Relaxed structures from a DFT study of a Si vacancy near the interface of pseudomorphic Si0.75Ge0.25 on Si(001)

They can include metastable forms and reference structures, such as a clean host or a free molecule. Learned potentials proposed many of the starting structures, and made any amorphous part.

A periodic cell (Ge30Si209), relaxed in r2SCAN:
239
Lattice="12.174 0 0 0 12.174 0 0 0 32.9198" pbc="T T T"
Si 7.914 0.596 0.692
Si 11.563 1.853 0.697
Si 3.04 3.032 0.715
Si 6.681 4.286 0.694
Ge 10.344 5.474 0.718
Si 1.832 6.684 0.713
Si 5.473 7.926 0.71
Ge 9.121 9.134 0.717
Ge 0.629 10.308 0.695
Si 4.271 11.564 0.719
Ge 0.014 0.025 2.096
Si 3.662 1.215 2.09
Ge 7.31 2.442 2.092
Si 10.968 3.632 2.114
Si 2.41 4.85 2.071
Si 6.108 6.108 2.064
Si 9.75 7.308 2.127
Si 1.232 8.48 2.116
Si 4.86 9.739 2.098
Si 8.473 10.977 2.098
Si 1.866 0.61 3.48
Si 5.471 1.798 3.478
Si 9.162 3.03 3.492
Si 0.604 4.275 3.471
Ge 4.252 5.496 3.454
Si 7.912 6.71 3.453
Si 11.581 7.895 3.487
Si 3.043 9.134 3.479
Si 6.673 10.353 3.48
Ge 10.307 11.569 3.51
Si 7.294 8.514 4.814
Si 10.973 9.71 4.845
Si 2.469 10.973 4.841
Si 6.093 0.007 4.864
Si 9.722 1.246 4.912
Ge 1.213 2.435 4.885
Ge 4.872 3.627 4.899
Ge 8.532 4.879 4.875
Si 0.004 6.077 4.872
Si 3.614 7.317 4.861
Si 1.822 6.682 6.245
Ge 5.479 7.878 6.236
Ge 9.135 9.084 6.225
Ge 0.621 10.368 6.24
Si 4.265 11.613 6.225
Si 7.892 0.649 6.255
Si 11.538 1.828 6.29
Si 3.032 3.049 6.307
Si 6.709 4.254 6.294
Si 10.384 5.467 6.274
Si 3.658 1.223 7.645
Si 9.724 7.253 7.643
Si 1.209 8.5 7.603
Ge 4.884 9.783 7.63
Ge 8.54 10.979 7.643
Si 0.002 0.028 7.662
Si 7.314 2.449 7.665
Si 10.964 3.653 7.666
Si 2.425 4.877 7.651
Si 6.074 6.047 7.669
Si 1.834 0.627 9.016
Si 5.477 1.853 9.013
Si 9.144 3.048 9.047
Si 0.614 4.267 9.039
Si 4.245 5.434 9.036
Si 7.909 6.654 9.007
Ge 11.558 7.921 9.028
Ge 3.003 9.143 9.027
Si 6.713 10.356 9.036
Si 10.381 11.579 9.05
Ge 6.114 0.026 10.415
Si 9.744 1.213 10.405
Si 1.252 2.445 10.393
Si 4.847 3.623 10.431
Si 8.511 4.874 10.409
Si 0.03 6.087 10.418
Ge 3.648 7.272 10.445
Ge 7.324 8.507 10.416
Si 10.963 9.767 10.441
Si 2.372 10.983 10.404
Si 7.957 0.63 11.818
Ge 11.601 1.793 11.794
Si 3.025 3.001 11.831
Si 6.688 4.26 11.761
Ge 10.346 5.571 11.815
Si 1.8 6.68 11.842
Si 5.497 7.873 11.82
Si 9.154 9.172 11.819
Si 0.609 10.344 11.814
Ge 4.21 11.573 11.799
Si 7.297 2.458 13.132
Ge 10.955 3.672 13.198
Si 2.451 4.853 13.172
Si 6.122 6.064 13.167
Si 1.241 8.538 13.191
Ge 4.883 9.714 13.209
Si 8.536 10.975 13.189
Si 0.007 12.124 13.228
Si 3.555 1.16 13.257
Si 9.764 7.429 13.26
Ge 5.461 1.808 14.54
Si 9.059 3.115 14.527
Si 0.646 4.261 14.544
Si 4.297 5.444 14.521
Si 7.926 6.731 14.546
Si 3.041 9.081 14.601
Si 6.733 10.36 14.561
Si 10.341 11.585 14.582
Si 1.777 0.412 14.703
Ge 11.612 8.137 14.721
Ge 9.657 1.278 15.89
Ge 1.202 2.39 15.934
Si 4.873 3.659 15.927
Si 8.513 4.914 15.916
Ge 0.045 6.106 15.946
Si 3.717 7.249 15.892
Si 7.345 8.548 15.911
Si 6.062 12.135 15.925
Si 11.066 10.081 16.245
Si 2.339 10.684 16.168
Si 7.85 0.596 17.306
Si 11.501 1.816 17.298
Si 3.065 3.033 17.291
Si 6.697 4.273 17.275
Si 10.339 5.481 17.286
Si 1.919 6.706 17.297
Si 5.519 7.918 17.269
Si 9.15 9.186 17.3
Si 4.242 11.503 17.287
Si 11.999 11.943 18.338
Si 1.374 8.717 18.377
Si 3.624 1.171 18.619
Si 7.27 2.438 18.64
Si 6.113 6.097 18.637
Si 9.774 7.34 18.623
Si 10.93 3.655 18.651
Si 2.463 4.858 18.651
Si 4.91 9.723 18.658
Si 8.465 10.957 18.675
Si 1.706 0.47 19.803
Si 11.678 8.027 19.826
Si 5.444 1.808 19.994
Si 9.104 3.043 19.998
Si 0.608 4.259 19.975
Si 4.287 5.473 20
Si 7.945 6.713 19.991
Si 3.06 9.123 19.96
Si 6.684 10.339 20.042
Si 10.326 11.562 19.956
Si 1.178 2.35 21.245
Si 9.735 1.215 21.335
Si 0.036 6.155 21.261
Si 3.657 7.298 21.338
Si 10.975 9.74 21.3
Si 2.416 10.95 21.297
Si 6.071 0.002 21.368
Si 4.867 3.637 21.354
Si 8.522 4.88 21.351
Si 7.317 8.513 21.371
Si 3.006 2.997 22.649
Si 7.914 0.6 22.706
Si 11.565 1.817 22.684
Si 6.696 4.257 22.712
Si 10.379 5.515 22.656
Si 1.827 6.699 22.689
Si 5.477 7.911 22.71
Si 9.16 9.125 22.695
Si 0.608 10.346 22.685
Si 4.229 11.568 22.693
Si 10.974 3.671 24.028
Si 2.415 4.842 24.025
Si 3.638 1.215 24.059
Si 7.313 2.431 24.067
Si 6.081 6.081 24.069
Si 9.752 7.302 24.061
Si 1.216 8.523 24.057
Si 4.858 9.742 24.057
Si 8.534 10.949 24.061
Si -0.001 12.17 24.056
Si 1.819 0.608 25.428
Si 5.474 1.822 25.417
Si 9.147 3.053 25.408
Si 0.608 4.26 25.419
Si 4.244 5.458 25.405
Si 7.918 6.692 25.421
Si 11.57 7.913 25.429
Si 3.039 9.128 25.424
Si 6.694 10.345 25.415
Si 10.353 11.566 25.429
Si 9.747 1.226 26.785
Si 1.215 2.436 26.791
Si 4.866 3.646 26.783
Si 8.525 4.865 26.786
Si 0.002 6.085 26.791
Si 3.644 7.291 26.774
Si 7.305 8.519 26.782
Si 10.959 9.739 26.793
Si 2.433 10.956 26.79
Si 6.086 12.171 26.783
Si 7.912 0.613 28.145
Si 6.693 4.255 28.147
Si 5.475 7.901 28.137
Si 11.568 1.83 28.16
Si 3.045 3.042 28.154
Si 10.347 5.473 28.154
Si 1.827 6.694 28.154
Si 9.129 9.132 28.152
Si 0.611 10.347 28.157
Si 4.261 11.563 28.153
Si 0.005 0.001 29.52
Si 3.653 1.217 29.521
Si 7.299 2.431 29.518
Si 10.956 3.653 29.53
Si 2.438 4.87 29.519
Si 6.08 6.081 29.512
Si 9.734 7.301 29.514
Si 1.222 8.522 29.52
Si 4.872 9.728 29.505
Si 8.522 10.962 29.515
Si 1.829 0.608 30.889
Si 5.475 1.825 30.893
Si 9.123 3.038 30.886
Si 0.617 4.263 30.888
Si 4.259 5.478 30.891
Si 7.903 6.694 30.875
Si 11.564 7.907 30.873
Si 3.056 9.123 30.882
Si 6.691 10.347 30.875
Si 10.351 11.572 30.88
Si 8.495 4.865 32.237
Si 0.02 6.096 32.246
Si 7.277 8.515 32.238
Si 10.953 9.734 32.221
Si 2.474 10.958 32.24
Si 9.741 1.216 32.259
Si 1.221 2.436 32.255
Si 4.859 3.652 32.262
Si 3.652 7.303 32.265
Si 6.086 12.168 32.254

A periodic cell (Ge30Si209, charge +1, net moment 1 μB), relaxed in r2SCAN:
239
Lattice="12.174 0 0 0 12.174 0 0 0 32.9198" pbc="T T T"
Si 7.913 0.598 0.689
Si 11.563 1.854 0.695
Si 3.038 3.033 0.713
Si 6.679 4.287 0.691
Ge 10.343 5.475 0.716
Si 1.829 6.686 0.71
Si 5.469 7.927 0.708
Ge 9.12 9.135 0.714
Ge 0.628 10.309 0.693
Si 4.269 11.566 0.717
Ge 0.014 0.027 2.091
Si 3.66 1.218 2.085
Ge 7.31 2.445 2.086
Si 10.968 3.635 2.109
Si 2.407 4.853 2.066
Si 6.106 6.11 2.058
Si 9.75 7.311 2.121
Si 1.231 8.483 2.111
Si 4.859 9.742 2.091
Si 8.473 10.98 2.091
Ge 4.248 5.503 3.443
Si 7.91 6.715 3.442
Si 1.864 0.616 3.473
Si 5.47 1.805 3.467
Si 9.161 3.035 3.482
Si 0.602 4.281 3.465
Si 11.579 7.9 3.479
Si 3.04 9.142 3.471
Si 6.672 10.361 3.468
Ge 10.306 11.575 3.501
Si 6.092 0.014 4.849
Si 3.612 7.326 4.847
Si 7.295 8.523 4.797
Si 10.973 9.717 4.834
Si 2.468 10.981 4.832
Si 9.722 1.252 4.9
Ge 1.211 2.443 4.875
Ge 4.87 3.635 4.884
Ge 8.53 4.885 4.86
Si 0.001 6.085 4.862
Si 7.89 0.657 6.238
Si 1.82 6.693 6.23
Ge 5.48 7.893 6.213
Ge 9.134 9.092 6.209
Ge 0.619 10.379 6.228
Si 4.264 11.626 6.209
Si 11.535 1.838 6.277
Si 3.031 3.061 6.292
Si 6.705 4.266 6.274
Si 10.378 5.477 6.26
Si 0 0.04 7.647
Si 3.659 1.236 7.628
Si 7.308 2.46 7.639
Si 10.957 3.664 7.648
Si 2.425 4.891 7.631
Si 6.078 6.066 7.64
Si 9.719 7.264 7.629
Si 1.208 8.511 7.588
Ge 4.885 9.796 7.608
Ge 8.541 10.988 7.622
Si 1.833 0.645 8.995
Si 5.477 1.869 8.995
Si 9.13 3.061 9.021
Si 0.61 4.284 9.011
Si 4.255 5.46 9
Si 7.903 6.668 8.992
Ge 11.554 7.933 9.008
Ge 3.006 9.158 9.004
Si 6.713 10.367 9.015
Si 10.375 11.592 9.031
Ge 6.126 0.04 10.39
Si 9.73 1.231 10.375
Si 1.251 2.469 10.364
Si 4.863 3.66 10.394
Si 8.498 4.882 10.388
Si 0.024 6.097 10.394
Ge 3.653 7.288 10.418
Ge 7.315 8.524 10.401
Si 10.954 9.779 10.417
Si 2.375 10.999 10.376
Ge 11.585 1.825 11.748
Si 7.957 0.644 11.808
Si 3.036 3.068 11.771
Si 6.685 4.28 11.759
Ge 10.338 5.565 11.78
Si 1.805 6.69 11.803
Si 5.489 7.886 11.811
Si 9.148 9.183 11.802
Si 0.607 10.363 11.778
Ge 4.215 11.592 11.769
Si 7.311 2.474 13.126
Si 1.232 8.545 13.135
Si 3.611 1.246 13.158
Ge 10.952 3.684 13.182
Si 2.449 4.883 13.157
Si 6.106 6.083 13.17
Si 9.736 7.409 13.211
Ge 4.881 9.743 13.197
Si 8.539 10.984 13.177
Si 12.166 12.159 13.158
Si 1.791 0.587 14.534
Ge 5.466 1.841 14.532
Si 9.075 3.107 14.53
Si 0.642 4.289 14.523
Si 4.274 5.487 14.53
Si 7.924 6.731 14.542
Ge 11.604 8.07 14.635
Si 2.998 9.098 14.579
Si 6.735 10.369 14.568
Si 10.369 11.58 14.561
Ge 9.677 1.257 15.89
Ge 1.209 2.445 15.918
Si 4.868 3.688 15.925
Si 8.513 4.909 15.913
Ge 0.03 6.104 15.94
Si 3.686 7.297 15.919
Si 7.363 8.552 15.914
Si 2.447 10.961 15.873
Si 6.058 12.157 15.915
Si 11.104 9.967 16.105
Si 7.859 0.592 17.307
Si 11.535 1.798 17.289
Si 3.07 3.045 17.293
Si 6.699 4.276 17.278
Si 10.338 5.462 17.291
Si 1.885 6.698 17.313
Si 5.522 7.925 17.271
Si 9.203 9.167 17.297
Si 4.22 11.536 17.298
Si 12.122 12.016 18.443
Si 3.643 1.204 18.638
Si 7.283 2.437 18.64
Si 6.095 6.093 18.642
Si 9.754 7.305 18.64
Si 1.25 8.51 18.642
Si 4.868 9.718 18.645
Si 10.943 3.636 18.654
Si 2.452 4.855 18.662
Si 8.49 10.943 18.658
Si 1.77 0.506 19.886
Si 5.467 1.812 20.006
Si 9.118 3.024 20.001
Si 0.608 4.24 19.993
Si 4.275 5.471 20.01
Si 7.923 6.694 20
Si 11.586 7.906 19.982
Si 3.047 9.114 20.006
Si 6.678 10.331 20.017
Si 10.36 11.521 19.953
Si 9.754 1.191 21.333
Si 1.191 2.366 21.297
Si 10.96 9.72 21.349
Si 2.425 10.942 21.343
Si 4.868 3.637 21.364
Si 8.52 4.859 21.359
Si 0.008 6.071 21.355
Si 3.657 7.286 21.37
Si 7.303 8.508 21.369
Si 6.081 12.163 21.365
Si 7.924 0.581 22.706
Si 11.566 1.799 22.704
Si 3.023 2.999 22.681
Si 6.697 4.244 22.722
Si 10.35 5.464 22.714
Si 1.826 6.679 22.72
Si 5.48 7.897 22.73
Si 9.134 9.116 22.719
Si 0.607 10.331 22.714
Si 4.249 11.557 22.714
Si 3.645 1.204 24.076
Si 7.316 2.414 24.071
Si 10.96 3.633 24.07
Si 2.423 4.834 24.058
Si 6.087 6.067 24.085
Si 9.741 7.288 24.079
Si 1.214 8.507 24.08
Si 4.863 9.729 24.076
Si 8.524 10.941 24.082
Si 12.173 12.156 24.079
Si 1.822 0.598 25.441
Si 5.481 1.81 25.43
Si 9.135 3.026 25.437
Si 0.606 4.244 25.437
Si 4.252 5.45 25.427
Si 7.915 6.68 25.443
Si 11.563 7.9 25.443
Si 3.04 9.119 25.439
Si 6.691 10.336 25.438
Si 10.348 11.554 25.445
Si 9.741 1.207 26.808
Si 1.217 2.424 26.805
Si 4.871 3.635 26.796
Si 8.523 4.852 26.802
Si 12.172 6.073 26.802
Si 3.646 7.284 26.789
Si 7.303 8.509 26.799
Si 10.956 9.727 26.806
Si 2.433 10.946 26.802
Si 6.083 12.162 26.8
Si 7.908 0.6 28.163
Si 11.567 1.821 28.17
Si 3.046 3.034 28.162
Si 6.693 4.247 28.162
Si 10.346 5.464 28.164
Si 1.826 6.686 28.161
Si 5.474 7.896 28.152
Si 9.127 9.123 28.165
Si 0.609 10.34 28.164
Si 4.257 11.557 28.165
Si 3.652 1.212 29.53
Si 7.298 2.424 29.529
Si 10.957 3.646 29.537
Si 2.438 4.864 29.523
Si 6.079 6.075 29.521
Si 9.733 7.293 29.521
Si 1.221 8.515 29.525
Si 4.87 9.724 29.515
Si 8.519 10.952 29.528
Si 0.004 12.167 29.527
Si 1.827 0.605 30.893
Si 5.473 1.822 30.9
Si 9.123 3.035 30.891
Si 0.617 4.26 30.89
Si 4.256 5.475 30.895
Si 7.902 6.691 30.881
Si 11.562 7.903 30.876
Si 3.052 9.12 30.886
Si 6.689 10.343 30.884
Si 10.349 11.568 30.884
Si 8.495 4.863 32.238
Si 0.019 6.094 32.246
Si 7.275 8.512 32.241
Si 10.953 9.732 32.221
Si 2.473 10.957 32.241
Si 9.742 1.214 32.26
Si 1.22 2.434 32.256
Si 4.857 3.65 32.264
Si 3.65 7.301 32.266
Si 6.085 12.166 32.257

A periodic cell (Ge30Si209, charge +2), relaxed in r2SCAN:
239
Lattice="12.174 0 0 0 12.174 0 0 0 32.9198" pbc="T T T"
Si 7.913 0.598 0.689
Si 11.562 1.853 0.695
Si 3.036 3.033 0.713
Si 6.679 4.286 0.691
Ge 10.342 5.475 0.716
Si 1.828 6.685 0.711
Si 5.468 7.926 0.708
Ge 9.12 9.134 0.715
Ge 0.627 10.309 0.693
Si 4.268 11.565 0.717
Ge 0.011 0.026 2.09
Si 3.658 1.216 2.083
Ge 7.308 2.443 2.084
Si 10.966 3.633 2.108
Si 2.404 4.851 2.064
Si 6.103 6.109 2.057
Si 9.748 7.309 2.121
Si 1.228 8.481 2.11
Si 4.856 9.739 2.09
Si 8.471 10.977 2.09
Ge 4.248 5.497 3.441
Si 7.909 6.709 3.439
Si 1.862 0.61 3.47
Si 5.469 1.799 3.464
Si 9.16 3.029 3.479
Si 0.601 4.275 3.463
Si 11.578 7.894 3.478
Si 3.039 9.136 3.469
Si 6.67 10.353 3.465
Ge 10.305 11.568 3.498
Si 6.089 0.006 4.843
Si 3.609 7.318 4.844
Si 7.292 8.515 4.794
Si 10.971 9.71 4.831
Si 2.465 10.974 4.828
Si 9.72 1.244 4.896
Ge 1.21 2.436 4.872
Ge 4.868 3.628 4.879
Ge 8.529 4.878 4.856
Si -0.001 6.077 4.86
Si 7.888 0.643 6.229
Si 1.82 6.682 6.227
Ge 5.478 7.881 6.209
Ge 9.132 9.08 6.204
Ge 0.618 10.368 6.224
Si 4.262 11.616 6.203
Si 11.534 1.827 6.271
Si 3.031 3.05 6.287
Si 6.706 4.253 6.267
Si 10.377 5.465 6.256
Si 12.172 0.028 7.642
Si 3.658 1.224 7.623
Si 7.304 2.443 7.63
Si 10.956 3.651 7.642
Si 2.425 4.877 7.627
Si 6.075 6.051 7.633
Si 9.716 7.251 7.623
Si 1.205 8.499 7.583
Ge 4.88 9.784 7.6
Ge 8.537 10.975 7.614
Si 1.832 0.63 8.989
Si 5.476 1.854 8.99
Si 9.126 3.037 9.007
Si 0.61 4.266 9.004
Si 4.258 5.44 8.996
Si 7.9 6.651 8.985
Ge 11.552 7.916 9.001
Ge 3.006 9.143 8.997
Si 6.71 10.354 9.005
Si 10.372 11.576 9.022
Ge 6.124 0.023 10.384
Si 9.728 1.212 10.369
Si 1.251 2.452 10.359
Si 4.862 3.639 10.394
Si 8.486 4.853 10.368
Si 0.024 6.078 10.383
Ge 3.656 7.27 10.406
Ge 7.304 8.508 10.389
Si 10.951 9.763 10.406
Si 2.375 10.984 10.368
Ge 11.584 1.804 11.74
Ge 10.329 5.52 11.748
Si 7.957 0.627 11.803
Si 3.034 3.046 11.77
Si 6.685 4.258 11.758
Si 1.811 6.667 11.788
Si 5.485 7.873 11.808
Si 9.141 9.165 11.786
Si 0.605 10.344 11.765
Ge 4.213 11.578 11.763
Si 7.315 2.453 13.129
Si 1.239 8.523 13.112
Si 3.609 1.224 13.161
Ge 10.95 3.659 13.175
Si 2.448 4.864 13.15
Si 6.098 6.066 13.162
Si 9.699 7.355 13.156
Ge 4.87 9.73 13.192
Si 8.531 10.96 13.169
Si 0 12.137 13.151
Si 1.792 0.558 14.539
Ge 5.465 1.829 14.53
Si 9.086 3.075 14.534
Si 0.644 4.257 14.513
Si 4.267 5.476 14.525
Si 7.915 6.706 14.535
Ge 11.585 7.968 14.54
Si 10.378 11.555 14.546
Si 2.986 9.1 14.575
Si 6.727 10.358 14.564
Ge 9.692 1.219 15.903
Ge 1.222 2.423 15.914
Si 4.87 3.683 15.921
Si 8.512 4.886 15.908
Ge 0.019 6.066 15.923
Si 3.683 7.298 15.903
Si 7.346 8.533 15.9
Si 2.393 10.931 15.914
Si 6.053 12.149 15.916
Si 11.022 9.798 15.963
Si 7.856 0.586 17.306
Si 11.557 1.779 17.289
Si 3.065 3.068 17.289
Si 6.696 4.273 17.278
Si 10.334 5.444 17.287
Si 1.861 6.736 17.28
Si 5.508 7.928 17.269
Si 9.185 9.14 17.291
Si 4.202 11.55 17.29
Si 3.657 1.23 18.642
Si 7.292 2.439 18.639
Si 6.09 6.098 18.637
Si 9.739 7.286 18.638
Si 4.875 9.739 18.636
Si 8.509 10.943 18.648
Si 0.007 12.123 18.622
Si 10.95 3.623 18.658
Si 2.439 4.887 18.662
Si 1.225 8.526 18.658
Si 1.831 0.578 19.972
Si 5.478 1.828 20.009
Si 9.121 3.028 20.004
Si 0.606 4.259 19.992
Si 4.268 5.491 20.004
Si 7.91 6.697 20.004
Si 11.553 7.934 19.983
Si 3.041 9.167 19.992
Si 6.69 10.342 20.012
Si 10.356 11.529 19.982
Si 1.203 2.423 21.347
Si 6.088 -0.001 21.365
Si 9.751 1.209 21.354
Si 4.868 3.654 21.364
Si 8.518 4.867 21.36
Si 0.011 6.089 21.355
Si 3.638 7.305 21.358
Si 7.301 8.519 21.369
Si 10.951 9.733 21.377
Si 2.438 10.965 21.379
Si 7.921 0.595 22.718
Si 11.566 1.818 22.719
Si 3.039 3.034 22.709
Si 6.695 4.26 22.724
Si 10.344 5.486 22.711
Si 1.822 6.703 22.723
Si 5.47 7.921 22.721
Si 9.122 9.126 22.734
Si 0.607 10.348 22.728
Si 4.267 11.571 22.733
Si -0.001 -0.001 24.091
Si 3.651 1.221 24.088
Si 7.311 2.431 24.078
Si 10.96 3.656 24.076
Si 2.426 4.862 24.075
Si 6.078 6.085 24.08
Si 9.736 7.301 24.088
Si 1.213 8.524 24.092
Si 4.868 9.74 24.091
Si 8.521 10.955 24.093
Si 1.825 0.612 25.448
Si 5.483 1.825 25.442
Si 9.131 3.045 25.439
Si 0.606 4.262 25.444
Si 4.256 5.472 25.438
Si 7.907 6.694 25.444
Si 11.561 7.912 25.45
Si 3.041 9.132 25.448
Si 6.694 10.346 25.451
Si 10.347 11.567 25.451
Si 6.082 0 26.808
Si 9.74 1.222 26.81
Si 1.216 2.438 26.809
Si 4.87 3.65 26.803
Si 8.515 4.866 26.805
Si 12.17 6.087 26.81
Si 3.647 7.3 26.801
Si 7.304 8.519 26.808
Si 10.954 9.74 26.812
Si 2.434 10.959 26.809
Si 7.909 0.611 28.167
Si 11.566 1.831 28.172
Si 3.045 3.045 28.167
Si 6.691 4.257 28.169
Si 10.341 5.474 28.167
Si 1.825 6.696 28.167
Si 5.475 7.906 28.161
Si 9.128 9.131 28.171
Si 0.609 10.349 28.169
Si 4.257 11.567 28.172
Si 0.003 0.002 29.529
Si 3.65 1.221 29.534
Si 7.296 2.432 29.534
Si 10.953 3.654 29.538
Si 2.436 4.872 29.528
Si 6.077 6.084 29.528
Si 9.732 7.301 29.526
Si 1.219 8.524 29.529
Si 4.869 9.733 29.521
Si 8.519 10.961 29.53
Si 1.826 0.61 30.895
Si 5.472 1.827 30.902
Si 9.123 3.039 30.894
Si 0.614 4.265 30.892
Si 4.255 5.48 30.899
Si 7.901 6.696 30.885
Si 11.562 7.907 30.879
Si 3.052 9.125 30.89
Si 6.69 10.349 30.887
Si 10.35 11.573 30.886
Si 8.494 4.867 32.24
Si 0.017 6.097 32.248
Si 7.274 8.516 32.243
Si 10.951 9.735 32.223
Si 2.47 10.96 32.242
Si 9.74 1.218 32.261
Si 1.217 2.438 32.257
Si 4.855 3.654 32.265
Si 3.648 7.305 32.268
Si 6.084 12.17 32.259

A periodic cell (Ge30Si209, charge +2), relaxed in HSE06:
239
Lattice="12.174 0 0 0 12.174 0 0 0 32.9198" pbc="T T T"
Si 7.914 0.597 0.685
Si 11.564 1.854 0.692
Si 3.037 3.03 0.71
Si 6.679 4.287 0.688
Ge 10.344 5.473 0.714
Si 1.83 6.683 0.708
Si 5.47 7.926 0.705
Ge 9.121 9.134 0.713
Ge 0.63 10.306 0.69
Si 4.27 11.564 0.714
Ge 0.014 0.025 2.087
Si 3.66 1.215 2.08
Ge 7.311 2.443 2.081
Si 10.97 3.631 2.107
Si 2.405 4.849 2.06
Si 6.107 6.109 2.052
Si 9.752 7.308 2.12
Si 1.232 8.477 2.109
Si 4.857 9.739 2.087
Si 8.47 10.978 2.087
Ge 4.249 5.497 3.437
Si 7.911 6.71 3.435
Si 1.866 0.611 3.467
Si 5.47 1.797 3.461
Si 9.164 3.028 3.478
Si 0.603 4.276 3.461
Si 11.582 7.892 3.477
Si 3.041 9.136 3.466
Si 6.669 10.354 3.462
Ge 10.305 11.569 3.497
Si 6.091 0.005 4.841
Si 3.61 7.319 4.841
Si 7.294 8.515 4.788
Si 10.975 9.708 4.827
Si 2.47 10.975 4.824
Si 9.72 1.245 4.897
Ge 1.212 2.435 4.872
Ge 4.87 3.627 4.878
Ge 8.533 4.879 4.855
Si 0.003 6.077 4.859
Si 7.887 0.646 6.228
Si 1.822 6.681 6.225
Ge 5.48 7.881 6.206
Ge 9.134 9.078 6.201
Ge 0.621 10.37 6.221
Si 4.264 11.619 6.201
Si 11.534 1.828 6.273
Si 3.033 3.05 6.289
Si 6.709 4.253 6.268
Si 10.382 5.464 6.256
Si 0 0.03 7.643
Si 3.661 1.225 7.623
Si 7.307 2.444 7.629
Si 10.958 3.651 7.643
Si 2.428 4.879 7.626
Si 6.078 6.05 7.632
Si 9.717 7.248 7.622
Si 1.208 8.498 7.58
Ge 4.884 9.787 7.598
Ge 8.542 10.976 7.612
Si 1.835 0.633 8.987
Si 5.479 1.857 8.988
Si 9.128 3.038 9.006
Si 0.614 4.268 9.003
Si 4.26 5.439 8.994
Si 7.902 6.649 8.984
Ge 11.554 7.917 9.001
Ge 3.007 9.144 8.996
Si 6.714 10.356 9.005
Si 10.377 11.578 9.023
Ge 6.129 0.026 10.385
Si 9.73 1.213 10.368
Si 1.257 2.455 10.357
Si 4.865 3.641 10.392
Si 8.487 4.853 10.367
Si 0.028 6.079 10.383
Ge 3.659 7.27 10.407
Ge 7.309 8.508 10.39
Si 10.953 9.765 10.408
Si 2.374 10.987 10.367
Ge 11.589 1.805 11.737
Ge 10.33 5.524 11.749
Si 7.963 0.631 11.805
Si 3.038 3.05 11.768
Si 6.687 4.26 11.757
Si 1.813 6.665 11.789
Si 5.489 7.87 11.811
Si 9.144 9.169 11.788
Si 0.607 10.344 11.764
Ge 4.214 11.581 11.761
Si 7.318 2.457 13.129
Si 1.243 8.523 13.108
Si 0.004 12.136 13.149
Si 3.613 1.229 13.158
Ge 10.952 3.66 13.176
Si 2.453 4.865 13.152
Si 6.102 6.064 13.165
Si 9.698 7.361 13.16
Ge 4.877 9.733 13.194
Si 8.533 10.962 13.172
Si 1.792 0.569 14.533
Ge 5.468 1.833 14.532
Si 9.084 3.082 14.536
Si 0.649 4.257 14.513
Si 4.271 5.474 14.527
Si 7.917 6.706 14.539
Ge 11.595 7.964 14.542
Si 10.379 11.569 14.544
Si 2.99 9.086 14.574
Si 6.732 10.36 14.57
Ge 9.684 1.225 15.907
Ge 1.228 2.426 15.919
Si 4.874 3.685 15.926
Si 8.511 4.887 15.913
Ge 0.018 6.06 15.929
Si 3.692 7.293 15.908
Si 7.346 8.532 15.903
Si 10.978 9.791 15.948
Si 2.451 10.948 15.881
Si 6.058 12.15 15.919
Si 7.854 0.587 17.315
Si 11.553 1.791 17.285
Si 3.072 3.069 17.297
Si 6.698 4.274 17.284
Si 10.332 5.44 17.294
Si 1.871 6.718 17.277
Si 5.513 7.923 17.275
Si 9.173 9.135 17.31
Si 4.219 11.552 17.306
Si 3.662 1.232 18.649
Si 7.291 2.439 18.647
Si 6.092 6.095 18.645
Si 9.735 7.278 18.646
Si 4.881 9.733 18.641
Si 12.162 12.158 18.649
Si 10.949 3.623 18.669
Si 2.443 4.881 18.674
Si 1.244 8.463 18.707
Si 8.501 10.943 18.657
Si 1.84 0.574 19.979
Si 5.481 1.827 20.019
Si 9.12 3.026 20.012
Si 0.606 4.256 20.001
Si 4.271 5.487 20.013
Si 7.909 6.692 20.015
Si 11.539 7.926 20
Si 3.055 9.17 20.008
Si 6.689 10.339 20.025
Si 10.345 11.519 19.994
Si 9.751 1.208 21.361
Si 1.202 2.419 21.352
Si 4.869 3.652 21.373
Si 8.518 4.862 21.368
Si 0.013 6.082 21.366
Si 3.639 7.298 21.368
Si 7.301 8.514 21.377
Si 10.952 9.73 21.39
Si 2.438 10.963 21.391
Si 6.088 12.172 21.374
Si 7.921 0.591 22.725
Si 11.566 1.814 22.726
Si 3.04 3.03 22.715
Si 6.696 4.256 22.732
Si 10.343 5.481 22.72
Si 1.822 6.699 22.732
Si 5.471 7.918 22.73
Si 9.121 9.123 22.743
Si 0.608 10.345 22.739
Si 4.269 11.569 22.742
Si 3.651 1.219 24.093
Si 7.312 2.428 24.083
Si 10.96 3.652 24.081
Si 2.427 4.858 24.08
Si 6.079 6.081 24.086
Si 9.737 7.297 24.095
Si 1.214 8.52 24.099
Si 4.868 9.738 24.096
Si 8.522 10.952 24.1
Si 0 12.171 24.098
Si 5.484 1.821 25.446
Si 9.132 3.041 25.444
Si 0.607 4.259 25.448
Si 4.256 5.468 25.442
Si 7.907 6.691 25.449
Si 1.826 0.609 25.453
Si 11.561 7.909 25.455
Si 3.042 9.129 25.453
Si 6.694 10.343 25.456
Si 10.348 11.564 25.457
Si 9.741 1.219 26.814
Si 1.217 2.435 26.812
Si 4.871 3.647 26.805
Si 8.516 4.862 26.808
Si 12.171 6.083 26.813
Si 3.648 7.297 26.804
Si 7.305 8.516 26.811
Si 10.956 9.737 26.815
Si 2.435 10.956 26.812
Si 6.083 12.171 26.811
Si 7.909 0.608 28.169
Si 11.567 1.829 28.175
Si 3.047 3.042 28.169
Si 6.692 4.254 28.17
Si 10.342 5.471 28.169
Si 1.826 6.694 28.169
Si 5.477 7.903 28.162
Si 9.129 9.129 28.173
Si 0.61 10.347 28.171
Si 4.258 11.565 28.173
Si 0.005 0 29.529
Si 3.651 1.219 29.534
Si 7.297 2.429 29.534
Si 10.955 3.652 29.539
Si 2.438 4.87 29.528
Si 6.078 6.08 29.528
Si 9.733 7.298 29.526
Si 1.221 8.522 29.529
Si 4.871 9.73 29.52
Si 8.521 10.959 29.531
Si 1.828 0.608 30.894
Si 5.473 1.825 30.902
Si 9.123 3.037 30.892
Si 0.616 4.263 30.89
Si 4.256 5.478 30.898
Si 7.902 6.694 30.882
Si 11.564 7.905 30.877
Si 3.054 9.123 30.888
Si 6.69 10.347 30.885
Si 10.351 11.572 30.885
Si 8.494 4.864 32.237
Si 0.02 6.096 32.245
Si 7.274 8.514 32.24
Si 10.953 9.733 32.218
Si 2.475 10.959 32.239
Si 9.742 1.216 32.259
Si 1.22 2.436 32.254
Si 4.856 3.652 32.264
Si 3.65 7.303 32.266
Si 6.085 12.168 32.257
